Relaxed structures from a DFT study of the Σ67 (337)[1-10] symmetric tilt grain boundary in fcc Al

They can include metastable forms and reference structures, such as a clean host or a free molecule. Learned potentials proposed many of the starting structures, and made any amorphous part.

One form of the boundary (Al56), relaxed in r2SCAN:
{"group": "Cmc2_1", "cell": {"a": 2.825, "b": 23.121, "c": 27.718}, "sites": [["Al", "4a", 0, 0.0032, 0.9117], ["Al", "4a", 0, 0.0208, 0.0791], ["Al", "4a", 0, 0.0341, 0.248], ["Al", "4a", 0, 0.0692, 0.6936], ["Al", "4a", 0, 0.0778, 0.7886], ["Al", "4a", 0, 0.0867, 0.518], ["Al", "4a", 0, 0.1097, 0.959], ["Al", "4a", 0, 0.1162, 0.3282], ["Al", "4a", 0, 0.1271, 0.1357], ["Al", "4a", 0, 0.1738, 0.6471], ["Al", "4a", 0, 0.1878, 0.8284], ["Al", "4a", 0, 0.1909, 0.4666], ["Al", "4a", 0, 0.2147, 0.007], ["Al", "4a", 0, 0.2232, 0.2849], ["Al", "4a", 0, 0.2312, 0.1854], ["Al", "4a", 0, 0.2773, 0.5961], ["Al", "4a", 0, 0.2956, 0.8758], ["Al", "4a", 0, 0.2964, 0.418], ["Al", "4a", 0, 0.3184, 0.0571], ["Al", "4a", 0, 0.3348, 0.2382], ["Al", "4a", 0, 0.3628, 0.7295], ["Al", "4a", 0, 0.3814, 0.5463], ["Al", "4a", 0, 0.4019, 0.9244], ["Al", "4a", 0, 0.4031, 0.3727], ["Al", "4a", 0, 0.4224, 0.1075], ["Al", "4a", 0, 0.4706, 0.664], ["Al", "4a", 0, 0.486, 0.8301], ["Al", "4a", 0, 0.4873, 0.4948]]}

One form of the boundary (Al56), relaxed in r2SCAN:
{"group": "Cmc2_1", "cell": {"a": 2.825, "b": 23.121, "c": 27.718}, "sites": [["Al", "4a", 0, 0.0127, 0.1039], ["Al", "4a", 0, 0.014, 0.4392], ["Al", "4a", 0, 0.0294, 0.2731], ["Al", "4a", 0, 0.0776, 0.7166], ["Al", "4a", 0, 0.0969, 0.9818], ["Al", "4a", 0, 0.0981, 0.5335], ["Al", "4a", 0, 0.1186, 0.1554], ["Al", "4a", 0, 0.1372, 0.3386], ["Al", "4a", 0, 0.1653, 0.8473], ["Al", "4a", 0, 0.1816, 0.6662], ["Al", "4a", 0, 0.2036, 0.0271], ["Al", "4a", 0, 0.2044, 0.4849], ["Al", "4a", 0, 0.2227, 0.2052], ["Al", "4a", 0, 0.2688, 0.7945], ["Al", "4a", 0, 0.2768, 0.894], ["Al", "4a", 0, 0.2854, 0.6161], ["Al", "4a", 0, 0.3091, 0.0758], ["Al", "4a", 0, 0.3122, 0.4375], ["Al", "4a", 0, 0.3262, 0.2562], ["Al", "4a", 0, 0.3729, 0.7448], ["Al", "4a", 0, 0.3838, 0.9373], ["Al", "4a", 0, 0.3903, 0.5681], ["Al", "4a", 0, 0.4133, 0.1271], ["Al", "4a", 0, 0.4222, 0.3978], ["Al", "4a", 0, 0.4308, 0.3027], ["Al", "4a", 0, 0.4659, 0.8571], ["Al", "4a", 0, 0.4792, 0.6882], ["Al", "4a", 0, 0.4968, 0.5208]]}

One form of the boundary (Al54), relaxed in r2SCAN:
{"group": "Cmc2_1", "cell": {"a": 2.825, "b": 23.121, "c": 26.828}, "sites": [["Al", "4a", 0, 0.0287, 0.493], ["Al", "4a", 0, 0.041, 0.6788], ["Al", "4a", 0, 0.0425, 0.3126], ["Al", "4a", 0, 0.0626, 0.8616], ["Al", "4a", 0, 0.0682, 0.1366], ["Al", "4a", 0, 0.0767, 0.0391], ["Al", "4a", 0, 0.1332, 0.4404], ["Al", "4a", 0, 0.1478, 0.2627], ["Al", "4a", 0, 0.148, 0.729], ["Al", "4a", 0, 0.1668, 0.9148], ["Al", "4a", 0, 0.1804, 0.0927], ["Al", "4a", 0, 0.2173, 0.5766], ["Al", "4a", 0, 0.2375, 0.3809], ["Al", "4a", 0, 0.2529, 0.7835], ["Al", "4a", 0, 0.2618, 0.1823], ["Al", "4a", 0, 0.2714, 0.9772], ["Al", "4a", 0, 0.3257, 0.5048], ["Al", "4a", 0, 0.3394, 0.6774], ["Al", "4a", 0, 0.3411, 0.3226], ["Al", "4a", 0, 0.3595, 0.8504], ["Al", "4a", 0, 0.3683, 0.135], ["Al", "4a", 0, 0.3756, 0.0319], ["Al", "4a", 0, 0.4305, 0.4513], ["Al", "4a", 0, 0.446, 0.2707], ["Al", "4a", 0, 0.4479, 0.7237], ["Al", "4a", 0, 0.4645, 0.9023], ["Al", "4a", 0, 0.4796, 0.086]]}

One form of the boundary (Al60), relaxed in r2SCAN:
60
Lattice="2.8246 0 0 -1.4123 11.5604 0 0 0 29.8198" pbc="T T T"
Al 0 9.505 0.033
Al 0 2.575 0.355
Al 1.412 7.249 1.011
Al 1.412 0.353 1.439
Al 0 4.981 1.803
Al 1.412 9.682 2.468
Al 1.412 2.744 2.808
Al 0 7.449 3.436
Al 0 0.512 3.932
Al 1.412 5.175 4.217
Al 0 9.864 4.939
Al 0 2.937 5.201
Al 1.412 7.584 5.885
Al 1.412 0.748 6.499
Al 0 5.339 6.597
Al 1.412 9.877 7.38
Al 0 2.928 7.855
Al 0 7.641 8.498
Al 1.412 5.223 8.948
Al 0 0.412 9.024
Al 1.412 2.542 10.163
Al 1.412 9.421 10.228
Al 0 4.702 11.208
Al 1.412 0.038 11.43
Al 1.412 7.005 11.668
Al 0 2.244 12.54
Al 0 9.176 12.767
Al 1.412 4.497 13.542
Al 1.412 11.38 13.884
Al 0 6.783 14.235
Al 1.412 2.055 14.943
Al 1.412 8.986 15.265
Al 0 4.312 15.92
Al 0 11.208 16.349
Al 1.412 6.579 16.712
Al 0 1.878 17.378
Al 0 8.816 17.718
Al 1.412 4.111 18.346
Al 1.412 11.048 18.842
Al 0 6.386 19.127
Al 1.412 1.697 19.849
Al 1.412 8.623 20.11
Al 0 3.977 20.794
Al 0 10.812 21.409
Al 1.412 6.222 21.507
Al 0 1.683 22.29
Al 1.412 8.632 22.765
Al 1.412 3.92 23.408
Al 0 6.337 23.858
Al 1.412 11.148 23.934
Al 0 2.14 25.138
Al 0 9.018 25.073
Al 1.412 6.858 26.118
Al 0 11.523 26.34
Al 0 4.555 26.578
Al 1.412 9.316 27.449
Al 1.412 2.384 27.677
Al 0 7.064 28.452
Al 0 0.181 28.794
Al 1.412 4.778 29.144

The cleaved cell (Al54), relaxed in r2SCAN:
54
Lattice="2.8246 0 0 -1.4123 11.5604 0 0 0 39.828" pbc="T T F"
Al 0.707 6.907 7.101
Al 2.119 2.209 7.552
Al -0.705 9.103 8.029
Al 0.707 4.452 8.389
Al 0.707 11.343 8.885
Al -0.705 6.7 9.521
Al 0.707 2.032 9.971
Al 0.707 8.961 10.48
Al 2.119 4.291 10.887
Al -0.705 11.196 11.401
Al 0.707 6.541 11.934
Al 2.119 1.873 12.393
Al -0.705 8.803 12.913
Al 0.707 4.129 13.351
Al 0.707 11.024 13.902
Al -0.705 6.371 14.396
Al 0.707 1.685 14.847
Al 0.707 8.617 15.38
Al 2.119 3.936 15.78
Al -0.705 10.814 16.416
Al 0.707 6.196 16.842
Al 2.119 1.489 17.268
Al -0.705 8.412 17.825
Al 0.707 3.767 18.15
Al 0.707 10.595 19.02
Al -0.705 5.984 19.334
Al 0.707 1.43 19.651
Al -0.705 8.541 20.524
Al 0.707 3.96 20.804
Al -0.705 11.044 21.61
Al 0.707 6.502 21.789
Al 2.119 1.877 22.038
Al 0.707 9.015 22.938
Al 2.119 4.452 23.152
Al 0.707 11.542 24.078
Al -0.705 6.983 24.236
Al 0.707 2.385 24.443
Al -0.705 9.497 25.361
Al 0.707 4.931 25.536
Al 0.707 0.489 26.508
Al 0.707 7.477 26.665
Al 2.119 2.887 26.856
Al 0.707 9.993 27.783
Al 2.119 5.433 27.93
Al 2.119 0.984 28.952
Al -0.705 7.966 29.117
Al 0.707 3.369 29.267
Al -0.705 10.468 30.192
Al 0.707 5.888 30.317
Al 0.707 1.446 31.427
Al 0.707 8.395 31.588
Al 2.119 3.808 31.676
Al 0.707 10.925 32.589
Al -0.705 6.291 32.727

The cleaved cell (Al54), relaxed in r2SCAN:
54
Lattice="2.8246 0 0 -1.4123 11.5604 0 0 0 39.828" pbc="T T F"
Al 2.119 4.92 6.44
Al 0.707 7.127 7.366
Al 2.119 2.484 7.804
Al -0.705 9.338 8.288
Al 0.707 4.717 8.865
Al 2.119 0.024 9.143
Al -0.705 6.976 9.825
Al 0.707 2.276 10.241
Al 0.707 9.215 10.768
Al 2.119 4.539 11.27
Al -0.705 11.44 11.685
Al 0.707 6.817 12.252
Al 2.119 2.108 12.688
Al -0.705 9.054 13.225
Al 0.707 4.371 13.69
Al 0.707 11.267 14.218
Al -0.705 6.634 14.712
Al 0.707 1.936 15.13
Al 0.707 8.865 15.709
Al 2.119 4.199 16.088
Al -0.705 11.058 16.759
Al 0.707 6.455 17.175
Al 2.119 1.743 17.539
Al -0.705 8.658 18.194
Al 0.707 4.02 18.437
Al 0.707 10.818 19.4
Al -0.705 6.261 19.674
Al 0.707 1.622 19.897
Al -0.705 8.836 20.955
Al 0.707 4.222 21.06
Al 2.119 2.09 22.184
Al 0.707 6.762 22.17
Al -0.705 11.301 22.179
Al 2.119 4.636 23.398
Al 0.707 9.243 23.472
Al 0.707 2.458 24.468
Al -0.705 7.093 24.65
Al 2.119 0.13 24.862
Al 0.707 4.903 25.798
Al -0.705 9.525 25.998
Al 2.119 2.651 26.797
Al 0.707 7.308 27.131
Al 0.707 0.371 27.483
Al 2.119 5.061 28.243
Al 0.707 9.701 28.501
Al 0.707 2.801 29.164
Al -0.705 7.445 29.587
Al 2.119 0.543 29.965
Al 0.707 5.178 30.746
Al -0.705 9.851 30.939
Al 2.119 2.911 31.615
Al 0.707 7.636 32.033
Al 0.707 0.662 32.432
Al 0.707 10.025 33.388

The cleaved cell (Al54), relaxed in r2SCAN under constraints:
54
Lattice="2.8246 0 0 -1.4123 11.5604 0 0 0 39.828" pbc="T T F"
Al 0.706 7.121 6.93
Al 2.118 2.43 7.368
Al -0.706 9.306 7.856
Al 0.706 4.679 8.223
Al 0.706 11.55 8.682
Al -0.706 6.928 9.362
Al 0.706 2.254 9.771
Al 0.706 9.17 10.316
Al 2.118 4.522 10.714
Al -0.706 11.406 11.193
Al 0.706 6.767 11.793
Al 2.118 2.096 12.168
Al -0.706 9.027 12.779
Al 0.706 4.332 13.169
Al 0.706 11.271 13.686
Al -0.706 6.601 14.261
Al 0.706 1.924 14.595
Al 0.706 8.859 15.282
Al 2.118 4.173 15.576
Al -0.706 11.066 16.269
Al 0.706 6.445 16.695
Al 2.118 1.75 17.011
Al -0.706 8.656 17.738
Al 0.706 4.008 17.929
Al 0.706 10.804 18.937
Al -0.706 6.252 19.188
Al 0.706 1.61 19.367
Al 0.706 4.204 20.546
Al -0.706 8.826 20.503
Al 2.118 2.068 21.64
Al 0.706 6.729 21.679
Al -0.706 11.287 21.773
Al 2.118 4.575 22.882
Al 0.706 9.203 23.026
Al 0.706 2.364 23.93
Al -0.706 7.029 24.144
Al 2.118 0.066 24.487
Al 0.706 4.798 25.267
Al -0.706 9.453 25.536
Al 2.118 2.533 26.281
Al 0.706 7.234 26.622
Al 0.706 0.285 27.048
Al 2.118 4.972 27.673
Al 0.706 9.607 28.036
Al 0.706 2.719 28.705
Al -0.706 7.371 29.109
Al 2.118 0.452 29.512
Al 0.706 5.113 30.08
Al -0.706 9.758 30.469
Al 2.118 2.855 31.192
Al 0.706 7.52 31.613
Al 0.706 0.582 31.962
Al 2.118 5.292 32.501
Al 0.706 9.953 32.898

The cleaved cell (Al54), relaxed in r2SCAN under constraints:
54
Lattice="2.8246 0 0 -1.4123 11.5604 0 0 0 39.828" pbc="T T F"
Al 2.118 4.909 6.428
Al 0.706 7.109 7.367
Al 2.118 2.464 7.787
Al -0.706 9.312 8.3
Al 0.706 4.699 8.852
Al 2.118 -0.001 9.134
Al -0.706 6.955 9.834
Al 0.706 2.255 10.217
Al 0.706 9.185 10.787
Al 2.118 4.524 11.254
Al -0.706 11.412 11.667
Al 0.706 6.795 12.276
Al 2.118 2.088 12.649
Al -0.706 9.029 13.265
Al 0.706 4.332 13.663
Al 0.706 11.271 14.179
Al -0.706 6.601 14.755
Al 0.706 1.924 15.088
Al 0.706 8.859 15.776
Al 2.118 4.173 16.069
Al -0.706 11.066 16.762
Al 0.706 6.445 17.188
Al 2.118 1.75 17.504
Al -0.706 8.656 18.231
Al 0.706 4.008 18.423
Al 0.706 10.804 19.43
Al -0.706 6.252 19.681
Al 0.706 1.61 19.861
Al 0.706 4.204 21.04
Al -0.706 8.826 20.996
Al 2.118 2.068 22.133
Al 0.706 6.729 22.172
Al -0.706 11.287 22.266
Al 2.118 4.575 23.375
Al 0.706 9.203 23.519
Al 0.706 2.364 24.423
Al -0.706 7.029 24.637
Al 2.118 0.066 24.98
Al 0.706 4.798 25.76
Al -0.706 9.453 26.03
Al 2.118 2.533 26.775
Al 0.706 7.207 27.12
Al 0.706 0.275 27.551
Al 2.118 4.951 28.216
Al 0.706 9.589 28.526
Al 0.706 2.697 29.156
Al -0.706 7.331 29.583
Al 2.118 0.441 30.004
Al 0.706 5.069 30.729
Al -0.706 9.739 30.957
Al 2.118 2.808 31.617
Al 0.706 7.519 32.033
Al 0.706 0.561 32.462
Al 0.706 9.912 33.4
